Relaxed structures: amorphous SiO2/HfO2 with an oxide layer of 75% Ti and 25% Ra

Each slab has the added oxide between SiO2 below and HfO2 above. Learned potentials melted, quenched and relaxed it. DFT then relaxed only its middle, for up to 12 steps.

A slab (Hf24O110Ra2Si24Ti6), relaxed in r2SCAN:
166
Lattice="10.5 0 0 0 10.5 0 0 0 29" pbc="T T F"
O 4.412 6.795 5.115
O 7.144 5.593 5.216
O 6.762 8.245 5.255
O 9.366 8.758 5.263
O 7.743 0.365 5.449
O 1.712 7.989 5.446
Si 6.051 6.814 5.63
O 9.973 4.476 5.698
O 1.966 5.513 5.651
Si 2.872 6.86 5.836
Si 7.913 9.271 5.844
O 7.751 3.126 5.994
Si 8.308 4.665 6.02
O 5.55 1.588 6.125
Si 0.274 8.526 6.083
Si 7.18 1.645 6.324
Si 0.908 4.649 6.557
O 0.64 10.018 6.574
O 3.124 0.401 6.676
O 1.903 3.441 7.08
Si 4.538 0.977 7.243
O 5.881 6.712 7.242
O 10.245 7.582 7.283
O 8.402 5.485 7.417
O 3.268 7.054 7.414
Si 1.796 0.036 7.546
O 7.734 9.245 7.493
O 4.245 4.676 7.618
O 7.498 1.3 7.902
O 0.429 5.288 7.99
Si 4.544 6.226 8
Si 3.195 3.532 8.092
Si 9.655 6.299 8.068
O 5.365 10.351 8.093
O 4.045 2.17 8.201
O 1.057 1.199 8.44
Si 6.973 10.341 8.451
O 2.264 9.379 8.591
O 2.676 3.946 9.555
O 4.619 6.331 9.59
O 9.205 6.687 9.558
O 9.575 2.158 9.768
Si 0.469 1.348 9.911
O 7.349 10.108 9.995
Si 1.615 9.213 10.115
O 0.911 7.779 10.391
O 0.415 10.286 10.359
O 1.514 2.038 10.933
O 7.018 2.708 10.881
Si 9.913 7.335 10.867
Si 2.359 3.416 11.043
Si 8.584 2.385 11.059
Si 4.766 6.682 11.123
O 5.772 7.945 11.259
O 2.739 9.457 11.28
O 9.077 8.631 11.356
Si 8.186 9.985 11.398
O 8.826 0.921 11.769
O 9.237 3.647 11.824
O 1.345 4.48 11.753
O 3.706 3.316 11.901
O 3.372 7.045 11.886
O 5.364 5.476 12.034
O 9.966 6.209 12.027
Ti 5.611 2.955 12.141
Si 10.334 4.659 12.386
Si 3.083 8.529 12.568
O 7.247 9.767 12.721
O 5.5 1.53 12.966
Ti 6.168 8.403 12.953
O 7.092 6.847 13.413
O 4.434 8.913 13.393
Si 6.138 5.539 13.519
O 6.441 3.963 13.612
O 1.854 8.309 13.587
O 0.048 4.406 13.957
Ra 2.523 5.411 14.218
O 9.413 2.016 14.509
O 5.166 6.041 14.758
Si 1.146 8.382 15.1
O 0.26 6.994 15.185
O 0.223 9.683 15.182
Ra 5.769 1.847 15.612
Ti 10.325 3.343 15.577
Ti 9.621 0.66 15.652
O 4.062 4.056 16.171
O 2.343 8.13 16.165
O 1.398 4.098 16.298
O 6.59 4.309 16.506
O 9.187 4.478 16.463
Ti 5.214 5.423 16.533
O 8.025 0.706 16.562
O 0.139 1.747 16.603
Ti 9.85 6.248 16.61
O 8.435 7.252 16.766
Hf 2.814 3.866 17.769
O 3.6 5.95 17.829
O 3.903 2.078 17.919
O 0.698 6.565 17.938
O 6.18 6.14 18.157
Hf 2.484 7.874 18.199
O 3.784 9.528 18.167
O 6.495 2.311 18.282
Hf 7.572 4.174 18.287
O 9 9.421 18.314
O 1.26 9.565 18.298
O 6.525 9.441 18.384
O 1.548 2.446 18.537
Hf 7.83 0.651 18.616
Hf 2.583 0.643 18.684
O 8.955 2.822 18.732
Hf 7.801 7.775 18.657
O 8.783 5.691 18.847
O 3.939 4.121 19.611
Hf 5.125 2.388 19.746
Hf 0.041 2.405 19.822
Hf 4.957 5.949 19.774
Hf 10.465 6.145 19.838
O 3.903 7.654 19.802
Hf 5.096 9.402 19.786
Hf 10.38 9.464 19.788
O 9.297 0.708 20.019
O 3.956 0.697 20.131
O 6.485 4.231 20.137
O 9.208 7.773 20.147
O 0.82 4.312 20.22
O 1.293 7.714 20.189
O 1.266 0.669 20.3
O 6.48 0.7 20.276
O 6.413 7.652 20.279
O 0.042 2.469 21.91
O 5.288 2.471 21.934
O 0.04 5.968 21.91
O 5.287 5.97 21.933
O 0.04 9.469 21.91
O 5.287 9.469 21.934
O 2.57 2.463 22.119
O 7.815 2.472 22.118
O 2.568 5.965 22.117
O 7.814 5.969 22.118
O 2.569 9.465 22.119
O 7.812 9.47 22.12
Hf 1.455 0.714 22.398
Hf 6.699 0.721 22.415
Hf 1.455 4.214 22.395
Hf 6.699 4.22 22.416
Hf 1.454 7.715 22.395
Hf 6.699 7.719 22.415
Hf 4.035 2.463 23.517
Hf 9.292 2.469 23.498
Hf 4.034 5.964 23.515
Hf 9.292 5.968 23.497
Hf 4.035 9.464 23.517
Hf 9.291 9.468 23.498
O 0.082 0.719 23.866
O 2.886 0.713 23.938
O 5.33 0.718 23.89
O 8.144 0.722 23.933
O 0.085 4.216 23.866
O 2.887 4.214 23.933
O 5.33 4.218 23.891
O 8.145 4.221 23.934
O 0.084 7.719 23.864
O 2.887 7.713 23.933
O 5.33 7.715 23.89
O 8.145 7.718 23.932

A slab (Hf24O110Ra2Si24Ti6), relaxed in r2SCAN:
166
Lattice="10.5 0 0 0 10.5 0 0 0 29" pbc="T T F"
O 4.008 6.889 5.106
O 0.987 2.714 5.244
O 1.86 5.415 5.232
O 1.375 8.033 5.29
O 0.278 0.039 5.437
O 5.607 4.732 5.476
O 6.736 7.254 5.491
O 9.162 8.438 5.644
Si 2.464 6.873 5.703
O 5.872 1.86 5.827
Si 5.41 6.345 5.8
Si 0.933 4.253 5.866
Si 0.179 8.973 5.943
O 9.908 4.815 5.971
Si 1.073 1.298 6.096
O 6.916 9.828 6.09
O 2.594 0.757 6.317
Si 6.163 3.413 6.294
O 7.766 3.491 6.312
Si 7.649 8.38 6.282
Si 6.219 0.589 6.824
Si 8.824 4.387 7.112
O 2.664 7.051 7.323
O 1.383 4.031 7.395
O 5.21 6.527 7.399
O 4.829 0.07 7.52
O 0.377 8.959 7.542
O 0.527 1.597 7.626
Si 3.307 0.58 7.772
O 5.564 3.476 7.794
O 8.032 5.595 7.792
O 7.292 1.156 7.936
O 7.77 8.082 7.892
Si 3.836 6.4 8.25
O 3.392 2.081 8.394
Si 0.557 3.048 8.374
O 9.531 3.603 8.352
O 3.46 4.846 8.373
Si 4.21 3.451 8.658
O 2.446 10.055 8.734
Si 7.816 6.76 8.844
Si 0.925 9.563 8.999
Si 7.263 1.417 9.58
O 9.208 6.668 9.649
O 3.983 7.217 9.598
O 1.241 2.907 9.814
O 6.547 6.521 9.839
O 0.475 0.37 9.901
O 7.354 2.962 10.133
O 0.547 8.418 10.099
O 6.036 0.538 10.157
O 4.538 3.438 10.242
O 8.448 0.733 10.551
Si 5.208 7.029 10.65
Si 9.664 7.804 10.693
Si 1.09 1.593 10.769
O 8.343 8.725 10.817
Ti 6.82 9.699 11.213
O 5.507 8.461 11.278
O 2.366 1.264 11.682
Si 7.615 3.471 11.671
O 4.617 5.955 11.703
O 10.44 2.039 11.794
O 8.713 4.658 11.758
Ti 4.596 4.153 11.868
Si 9.124 1.16 12.015
O 9.877 7.063 12.13
O 6.267 3.913 12.42
O 8.093 2.25 12.634
Si 8.894 5.915 12.765
O 6.816 10.152 12.923
O 3.58 3.169 13.011
O 9.408 10.46 13.028
Si 3.058 1.629 13.122
O 7.427 6.437 13.194
O 4.192 0.493 13.32
O 4.801 7.792 13.944
O 9.675 5.584 14.166
Ti 4.642 9.511 14.32
Ti 8.118 10.11 14.352
O 2.138 1.61 14.468
Hf 6.618 7.391 14.737
O 1.261 8.119 14.921
O 8.613 8.282 14.953
Ti 10.175 7.183 15.068
O 6.284 9.388 15.187
O 8.175 0.882 15.469
O 3.386 9.568 15.692
Ra 8.579 3.616 16.078
Si 1.939 8.953 16.131
Ti 1.618 1.553 16.228
O 6.463 6.507 16.433
O 0.573 2.914 16.532
O 0.937 10.272 16.456
O 10.345 6.565 16.64
O 1.933 8.242 17.591
Ra 6.296 10.295 17.633
O 2.259 1.558 17.965
O 7.609 1.987 18.282
O 4.846 1.735 18.425
O 7.315 4.747 18.397
O 9.988 4.786 18.443
O 1.98 4.926 18.414
Hf 5.985 6.424 18.433
O 4.9 8.125 18.355
O 4.756 4.808 18.488
O 10.051 8.473 18.515
O 10.232 1.353 18.576
Hf 0.75 6.585 18.569
Hf 0.868 3.192 18.715
Hf 0.751 10.106 18.665
Hf 6.132 3.197 19.016
O 7.585 6.927 19.621
O 2.429 10.055 19.699
O 7.754 10.14 19.801
Hf 3.588 1.371 19.899
Hf 8.705 1.469 19.945
O 2.339 6.882 19.907
Hf 8.693 4.917 19.961
Hf 3.378 4.963 19.964
Hf 3.757 8.412 19.958
O 2.343 3.068 20.104
Hf 8.789 8.492 20.07
O 10.094 3.195 20.394
O 4.865 6.575 20.432
O 10.094 6.59 20.37
O 4.801 3.172 20.534
O 7.548 3.2 20.482
O 10.223 10.14 20.477
O 4.805 10.18 20.453
O 3.704 1.404 22.106
O 8.954 1.407 22.094
O 3.704 4.903 22.106
O 8.958 4.909 22.091
O 3.7 8.411 22.106
O 8.954 8.418 22.092
O 0.986 1.408 22.297
O 6.232 1.405 22.3
O 0.986 4.905 22.294
O 6.232 4.908 22.292
O 0.983 8.41 22.299
O 6.23 8.408 22.293
Hf 5.119 3.156 22.586
Hf 10.371 3.156 22.577
Hf 5.118 6.657 22.587
Hf 10.373 6.657 22.575
Hf 5.115 10.157 22.589
Hf 10.37 10.16 22.579
Hf 2.456 1.405 23.692
Hf 7.71 1.406 23.682
Hf 2.455 4.903 23.69
Hf 7.708 4.908 23.676
Hf 2.454 8.407 23.692
Hf 7.707 8.408 23.678
O 9.003 3.159 24.047
O 9.005 6.66 24.044
O 1.308 3.157 24.113
O 3.752 3.153 24.062
O 6.563 3.161 24.107
O 1.31 6.654 24.108
O 3.753 6.655 24.062
O 6.564 6.659 24.106
O 1.308 10.158 24.113
O 3.751 10.156 24.067
O 6.562 10.155 24.111
O 9.003 10.16 24.055

A slab (Hf24O110Ra2Si24Ti6), relaxed in r2SCAN:
166
Lattice="10.5 0 0 0 10.5 0 0 0 29" pbc="T T F"
O 7.545 0.778 5.088
O 10.329 0.141 5.204
O 1.851 8.677 5.316
O 4.796 1.503 5.432
O 2.401 5.958 5.534
O 2.276 0.732 5.582
O 6.737 3.185 5.6
Si 8.825 0.057 5.817
Si 6.364 1.635 5.845
O 4.416 7.71 5.817
O 8.548 8.969 5.812
Si 1.202 10.078 5.909
O 6.147 5.694 6.012
Si 2.773 7.508 5.969
O 2.776 3.269 6.092
Si 3.366 1.736 6.199
O 0.393 4.509 6.548
Si 2.027 4.667 6.502
Si 6.69 4.343 6.713
O 9.346 6.672 6.753
Si 5.548 6.995 6.774
Si 8.456 7.984 7.077
O 8.913 0.657 7.349
O 8.212 4.478 7.255
O 6.854 7.806 7.285
O 6.475 1.238 7.427
Si 9.656 5.201 7.364
O 0.888 9.844 7.5
O 2.497 7.604 7.569
O 3.584 1.217 7.714
O 5.593 3.934 7.855
O 2.55 5.073 7.99
O 4.798 6.534 8.134
Si 7.773 1.135 8.411
O 9.142 8.653 8.382
Si 3.217 6.475 8.48
Si 0.05 9.358 8.802
O 10.115 5.268 8.911
O 8.337 2.522 8.999
Si 3.577 1.024 9.33
Si 5.344 3.585 9.474
O 7.506 0.113 9.629
O 3.571 9.864 9.591
O 4.784 2.078 9.692
O 1.149 8.534 9.682
O 10.08 0.046 9.839
O 3.236 7.095 10.043
O 4.321 4.745 10.066
O 2.369 1.479 10.329
Si 2.608 8.769 10.337
Si 8.124 3.008 10.54
O 6.624 3.646 10.476
Si 10.058 5.345 10.515
Si 8.719 0.197 10.755
O 1.055 5.074 11.036
O 9.467 6.768 10.966
O 9.1 4.159 11.051
Si 4.178 5.987 11.104
O 8.459 1.676 11.415
O 5.537 6.666 11.498
O 2.555 8.887 11.906
O 8.712 9.559 11.867
Si 2.52 1.759 11.959
O 2.687 3.34 12.194
O 3.169 5.79 12.312
O 3.916 1.021 12.393
Si 1.902 4.736 12.389
Ti 9.221 7.869 12.4
O 1.139 1.365 12.713
O 5.451 9.195 12.734
Ti 6.011 7.499 13.11
O 7.813 7.181 13.294
O 0.229 7.738 13.329
Si 4.792 0.039 13.408
O 1.041 4.919 13.7
Ti 2.092 8.948 13.741
O 6.077 0.812 14.034
Si 0.492 1.2 14.251
O 9.374 1.381 14.303
O 5.197 6.627 14.389
O 3.601 9.958 14.372
O 0.941 10.14 14.511
O 2.502 7.51 14.693
Ti 7.725 0.657 15.005
Hf 0.464 6.407 15.062
O 1.36 2.133 15.287
O 8.037 9.449 15.336
O 3.828 4.341 15.522
Ti 3.675 6.145 15.624
Ra 6.741 4.42 15.945
O 9.516 5.574 16.038
O 0.148 8.101 16.046
O 1.89 5.668 16.278
O 7.07 1.418 16.509
Hf 2.05 3.611 16.487
Ti 9.269 8.982 16.73
O 10.014 0.198 16.88
Ra 2.384 10.334 17.016
O 4.511 6.68 17.094
O 0.423 3.891 17.653
O 8.593 7.481 17.767
O 2.861 2.727 18.098
O 4.893 4.334 18.106
Hf 9.616 5.738 18.149
O 4.836 10.211 18.125
O 7.901 4.666 18.23
O 8.075 9.77 18.245
Hf 6.613 0.616 18.392
O 0.606 9.065 18.546
Hf 9.96 0.5 18.877
O 8.397 1.779 19.018
O 0.998 5.97 18.973
Hf 4.753 6.112 19.061
O 0.796 1.77 19.456
O 5.999 2.149 19.537
Hf 4.312 3.191 19.549
O 3.269 7.402 19.52
O 6.082 7.489 19.479
Hf 1.024 3.719 19.592
Hf 8.022 8.349 19.74
Hf 7.719 3.484 19.789
Hf 4.468 9.092 19.801
Hf 1.065 7.766 19.888
O 9.579 7.118 20.039
O 9.638 4.332 20.148
O 2.873 4.499 20.23
O 6.34 9.943 20.248
O 5.974 4.672 20.288
O 2.763 9.9 20.276
O 9.453 9.82 20.373
O 0.936 3.368 21.907
O 4.438 3.367 21.905
O 7.94 3.369 21.903
O 0.93 8.619 21.9
O 4.439 8.617 21.9
O 7.949 8.619 21.9
O 0.937 0.646 22.094
O 4.438 0.643 22.096
O 7.94 0.646 22.091
O 0.935 5.894 22.096
O 4.436 5.892 22.097
O 7.937 5.895 22.092
Hf 2.684 4.778 22.39
Hf 6.188 4.779 22.387
Hf 9.685 4.777 22.388
Hf 2.685 10.032 22.383
Hf 6.19 10.03 22.382
Hf 9.688 10.027 22.385
Hf 0.937 2.112 23.489
Hf 4.438 2.115 23.487
Hf 7.94 2.113 23.485
Hf 0.934 7.366 23.484
Hf 4.437 7.365 23.483
Hf 7.939 7.365 23.483
O 2.687 0.966 23.911
O 6.189 0.966 23.91
O 9.687 0.962 23.913
O 2.687 3.408 23.863
O 6.189 3.407 23.858
O 9.683 3.405 23.861
O 2.686 6.219 23.912
O 6.188 6.217 23.91
O 9.684 6.213 23.912
O 2.683 8.658 23.851
O 6.19 8.658 23.852
O 9.688 8.657 23.863

A slab (Hf24O110Ra2Si24Ti6), relaxed in r2SCAN:
166
Lattice="10.5 0 0 0 10.5 0 0 0 29" pbc="T T F"
O 6.318 6.711 5.147
O 3.939 5.173 5.17
O 8.316 8.392 5.325
O 1.421 1.264 5.401
O 9.181 1.003 5.467
O 1.202 4.577 5.465
O 3.978 0.631 5.601
O 5.67 9.144 5.633
O 0.269 9.429 5.601
O 8.992 4.563 5.663
O 10.44 6.802 5.673
O 6.534 1.057 5.825
Si 5.37 5.598 5.838
Si 6.825 8.054 5.908
Si 0.126 0.5 5.984
O 6.305 4.277 5.995
Si 9.786 8.22 6.032
Si 2.709 4.539 6.057
Si 10.389 5.257 6.146
Si 5.329 0.082 6.276
Si 2.78 1.459 6.27
O 3.137 3.019 6.354
Si 7.97 1.132 6.548
Si 7.769 4.099 6.653
O 8.038 2.604 7.183
O 4.993 6.322 7.239
O 2.613 5.385 7.441
O 7.034 8.044 7.537
O 0.086 0.824 7.596
O 9.595 8.329 7.647
O 8.042 10.459 7.66
O 2.591 0.856 7.771
O 10.423 5.112 7.78
O 5.168 0.045 7.899
O 7.86 4.992 8.003
Si 8.206 8.943 8.226
Si 3.793 6.082 8.282
Si 1.27 0.757 8.697
Si 9.235 4.966 8.872
O 3.316 7.414 9.025
O 4.377 5.037 9.389
Si 5.02 0.143 9.523
O 1.302 9.882 9.536
O 9.408 3.559 9.588
O 0.997 1.951 9.779
O 8.318 8.911 9.817
O 3.809 1.141 10.039
O 9.196 6.078 10.044
O 6.455 0.694 10.064
O 4.697 9.206 10.253
Si 10.166 2.529 10.54
O 6.646 5.975 10.489
Si 3.726 7.921 10.515
O 9.093 1.3 10.624
Si 5.167 5.381 10.753
Si 1.367 9.531 11.117
Si 7.608 0.953 11.178
Si 8.077 6.105 11.229
O 2.362 8.272 11.309
O 4.39 6.698 11.37
Si 8.774 8.936 11.378
Si 3.255 1.386 11.571
O 5.228 4.015 11.613
O 10.367 9.185 11.624
O 2.126 0.242 11.918
O 10.495 3.227 11.964
O 8.312 7.518 12.018
O 7.143 2.208 12.089
O 7.874 10.104 12.05
O 2.627 2.751 12.157
O 8.116 4.945 12.326
O 4.692 1.359 12.367
Si 5.645 2.703 12.482
Ti 9.273 3.939 13.409
Ti 1.548 2.998 13.67
O 5.537 3.094 14.017
O 10.018 5.297 14.21
O 10.351 2.453 14.291
O 1.901 4.488 14.504
O 8.108 3.462 14.76
O 2.526 1.9 15.002
Ra 7.607 6.227 15.247
Ti 4.444 2.37 15.285
O 6.346 8.664 15.425
O 7.844 0.813 15.516
Ti 9.014 2.171 15.729
Hf 0.723 5.426 16.042
O 5.084 0.864 16.149
O 4.474 3.837 16.179
O 10.086 7.082 16.226
O 10.391 0.799 16.297
Ti 6.711 10.067 16.33
O 10.117 3.903 16.516
Ti 1.654 1.282 16.652
Ra 3.924 7.732 16.712
O 2.573 10.333 17.205
O 2.531 5.478 17.404
O 8.094 9.462 17.646
O 2.969 2.335 17.791
O 8.451 2.32 17.786
O 5.446 5.809 17.924
O 8.228 5.759 17.942
O 5.518 9.587 17.919
O 0.551 2.069 18.146
O 5.492 2.427 18.221
Hf 4.265 4.197 18.169
O 0.222 5.785 18.223
Hf 9.564 7.534 18.207
O 0.178 9.278 18.161
Hf 9.547 0.505 18.337
Hf 4.326 0.748 18.273
Hf 9.447 4.111 18.456
O 2.71 7.725 19.15
Hf 6.742 5.906 19.49
Hf 1.77 5.959 19.478
Hf 6.79 9.271 19.543
Hf 6.92 2.333 19.6
O 8.057 7.667 19.568
Hf 1.606 9.347 19.596
O 2.825 0.539 19.715
O 8.008 0.566 19.684
Hf 1.783 2.394 19.652
O 2.829 4.181 19.686
O 7.97 4.043 19.806
O 5.492 0.583 20.018
O 0.274 3.949 20.009
O 5.476 4.188 19.999
O 0.299 7.554 20.013
O 5.597 7.621 20.04
O 0.23 0.538 20.052
O 1.422 2.327 21.669
O 6.673 2.328 21.671
O 1.423 5.836 21.667
O 6.673 5.833 21.671
O 1.424 9.334 21.668
O 6.673 9.334 21.671
O 4.146 2.337 21.864
O 9.395 2.338 21.864
O 4.146 5.836 21.865
O 9.394 5.837 21.863
O 4.146 9.336 21.864
O 9.397 9.335 21.864
Hf 0.011 0.587 22.152
Hf 5.261 0.586 22.154
Hf 0.009 4.088 22.154
Hf 5.26 4.087 22.157
Hf 0.011 7.586 22.152
Hf 5.261 7.588 22.154
Hf 2.675 2.333 23.253
Hf 7.925 2.334 23.255
Hf 2.674 5.835 23.253
Hf 7.926 5.835 23.255
Hf 2.675 9.335 23.253
Hf 7.927 9.335 23.254
O 1.382 0.586 23.625
O 6.633 0.587 23.627
O 1.382 4.088 23.623
O 6.632 4.085 23.628
O 1.381 7.588 23.625
O 6.632 7.589 23.627
O 3.822 0.586 23.677
O 9.074 0.585 23.677
O 3.823 4.085 23.681
O 9.073 4.087 23.681
O 3.823 7.585 23.678
O 9.074 7.584 23.679

A slab (Hf24O110Ra2Si24Ti6), relaxed in r2SCAN:
166
Lattice="10.5 0 0 0 10.5 0 0 0 29" pbc="T T F"
O 1.486 5.811 5.024
O 1.448 0.438 5.318
O 2.027 2.975 5.28
O 0.643 8.482 5.381
O 9.312 0.175 5.699
O 3.98 1.221 5.696
Si 1.259 4.335 5.738
O 10.128 4.132 5.777
O 6.756 0.891 5.861
Si 1.515 7.2 5.934
O 5.111 9.277 5.942
Si 0.287 9.986 5.94
Si 2.407 1.551 6.014
O 3.102 7.544 6.147
Si 5.26 0.381 6.266
Si 8.188 0.898 6.673
Si 4.492 8.036 6.825
O 8.543 2.497 7
Si 9.067 4.085 7.033
O 7.865 5.227 6.954
O 5.612 6.841 7.021
O 1.867 4.511 7.241
O 0.76 6.857 7.34
O 2.063 1.444 7.644
O 0.387 9.993 7.563
Si 6.961 6.324 7.819
O 5.217 0.581 7.867
O 8.077 10.421 8.018
Si 0.943 5.465 8.161
O 10.018 4.666 8.284
O 7.754 7.709 8.252
O 4.125 8.691 8.282
Si 0.948 0.635 8.565
Si 7.739 9.148 9.021
Si 4.861 9.972 8.975
O 10.267 1.632 9.092
O 6.707 5.412 9.164
O 1.536 5.983 9.585
O 6.26 9.446 9.591
O 1.453 10.333 9.826
O 8.632 3.546 9.917
O 3.983 10.427 10.235
Si 7.79 4.887 10.279
O 8.643 8.846 10.344
Si 9.586 2.323 10.407
O 8.738 6.136 10.579
Si 1.584 6.965 10.896
O 2.602 8.252 10.921
Si 2.592 9.887 10.859
O 8.565 1.421 11.3
O 0.176 7.601 11.304
Si 9.061 7.562 11.284
O 0.31 2.609 11.44
O 5.43 2.142 11.617
O 6.99 4.435 11.602
O 4.506 4.817 11.854
Si 5.66 3.724 12.079
O 2.07 5.953 12.062
O 2.299 0.249 12.198
Ti 1.537 1.892 12.622
O 2.647 3.326 12.623
Si 3.092 4.864 12.665
O 8.435 7.537 12.772
Si 8.634 1.263 12.916
Si 5.734 1.587 13.145
O 9.806 0.218 13.245
O 7.117 0.789 13.35
O 8.896 2.645 13.745
O 5.825 3.182 13.662
O 4.575 0.827 13.963
O 3.362 5.477 14.143
O 1.237 8.362 14.13
O 8.137 5.136 14.291
O 1.306 1.85 14.369
Ti 8.168 7.027 14.584
O 4.026 8.74 14.646
Ti 10.436 9.555 14.585
Si 8.832 3.797 14.893
Hf 2.686 7.234 14.851
O 8.951 8.689 15.106
Si 4.327 10.246 15.147
O 6.475 7.212 15.208
O 10.359 4.195 15.415
Ra 5.428 4.53 15.929
O 0.318 0.088 15.993
O 3.11 0.195 16.138
Ti 1.753 1.501 16.117
O 5.655 9.983 16.053
O 8.035 3.285 16.227
O 9.058 6.439 16.322
O 1.469 6.68 16.333
O 2.78 2.975 16.481
O 4.001 6.892 16.475
Ti 5.424 8.138 16.487
Ti 0.083 5.517 16.641
Ra 8.189 10.338 17.244
O 6.676 7.908 17.806
O 1.625 1.384 18.089
O 9.62 1.82 18.143
O 1.561 4.933 18.105
O 4.321 8.712 18.139
Hf 8.354 3.313 18.301
O 4.099 4.917 18.299
O 9.582 5.065 18.269
Hf 2.744 6.702 18.316
O 1.78 8.527 18.255
O 4.135 1.453 18.42
O 6.949 4.954 18.447
O 9.439 8.281 18.363
Hf 2.925 3.171 18.524
Hf 8.217 6.714 18.637
Hf 2.901 10.221 18.579
O 6.801 2.3 18.811
O 6.624 10.163 19.603
Hf 0.208 1.423 19.778
Hf 5.434 5.157 19.806
Hf 5.587 8.513 19.764
Hf 0.286 8.55 19.786
Hf 5.502 1.313 19.858
Hf 0.374 4.947 19.886
O 1.436 6.702 19.927
O 1.495 3.18 19.992
O 1.495 10.29 20.019
O 4.14 6.769 20.086
O 6.733 6.846 20.105
O 4.413 3.287 20.248
O 9.349 3.336 20.241
O 9.418 6.63 20.313
O 4.132 10.137 20.287
O 9.521 10.284 20.271
O 0.086 1.502 21.919
O 5.339 1.492 21.93
O 0.087 4.999 21.922
O 5.343 4.995 21.928
O 0.09 8.496 21.923
O 5.343 8.487 21.933
O 2.812 1.487 22.114
O 8.058 1.502 22.122
O 2.812 4.987 22.116
O 8.06 5.004 22.127
O 2.816 8.486 22.121
O 8.061 8.499 22.126
Hf 3.928 3.239 22.408
Hf 9.174 3.252 22.407
Hf 3.93 6.735 22.411
Hf 9.176 6.751 22.411
Hf 3.929 10.238 22.413
Hf 9.173 10.251 22.405
Hf 1.339 1.49 23.503
Hf 6.59 1.497 23.516
Hf 1.34 4.988 23.506
Hf 6.589 4.997 23.518
Hf 1.341 8.488 23.507
Hf 6.591 8.495 23.52
O 0.046 3.247 23.879
O 2.488 3.236 23.929
O 5.296 3.247 23.885
O 7.739 3.248 23.938
O 0.044 6.745 23.884
O 2.485 6.735 23.93
O 5.293 6.739 23.893
O 7.738 6.751 23.944
O 2.484 10.237 23.93
O 5.293 10.244 23.892
O 7.735 10.249 23.935
O 0.043 10.251 23.877
